Relaxed surfaces of AgBi5Nb4O18 (Pmc21)

Miller indices refer to the conventional cell with roughly a = 25.9 Å, b = 5.5 Å, c = 5.5 Å. A slab's termination, or an adsorbate's site, needn't be the most stable one. Unless it was free, the lattice is the bulk crystal's, which may come from another functional.

A (100) slab (2 Ag, 10 Bi, 8 Nb and 36 O atoms), relaxed in r2SCAN:
56
Lattice="5.4642 0 0 0 5.5365 0 0 0 40.5647" pbc="T T F"
O 1.806 2.964 7.401
Ag 3.995 2.991 7.465
O 5.217 4.339 8.908
O 5.205 1.583 8.979
Nb 1.301 2.817 9.106
Nb 4.041 0.092 9.607
O 2.573 1.47 9.626
O 2.55 4.36 9.756
O 0.848 3.052 11.282
O 4.526 0.14 11.386
Bi 1.348 5.027 11.971
Bi 4.337 2.544 12.197
O 2.734 4.033 13.525
O 0.012 1.347 13.633
O 2.798 1.274 13.62
O 5.463 4.068 13.565
Bi 1.486 2.589 14.683
Bi 4.08 5.423 14.656
O 1.559 0.05 16.173
O 3.893 2.764 16.179
Nb 1.391 0.017 17.93
Nb 4.069 2.781 17.934
O 0.268 1.773 18.186
O 5.197 4.539 18.177
O 2.88 1.34 18.497
O 2.581 4.108 18.479
O 0.971 0.249 20.281
Bi 1.214 2.425 20.281
O 4.494 3.018 20.283
Bi 4.25 5.193 20.284
O 2.883 1.34 22.086
O 2.584 4.108 22.068
O 0.267 1.77 22.388
O 5.197 4.541 22.379
Nb 1.395 0.013 22.631
Nb 4.073 2.785 22.634
O 3.905 2.818 24.392
O 1.571 5.532 24.386
Bi 1.385 2.654 25.909
Bi 3.979 5.357 25.882
O 2.667 4.043 26.945
O 5.452 4.116 26.931
O 0.001 1.299 27
O 2.731 1.264 27.04
Bi 1.127 5.312 28.368
Bi 4.116 2.258 28.594
O 0.938 2.908 29.179
O 4.617 0.284 29.283
O 2.914 1.592 30.808
O 2.892 4.238 30.939
Nb 1.423 2.861 30.958
Nb 4.164 0.049 31.459
O 0.259 4.352 31.585
O 0.247 1.571 31.657
Ag 1.469 0.222 33.099
O 3.658 0.196 33.164
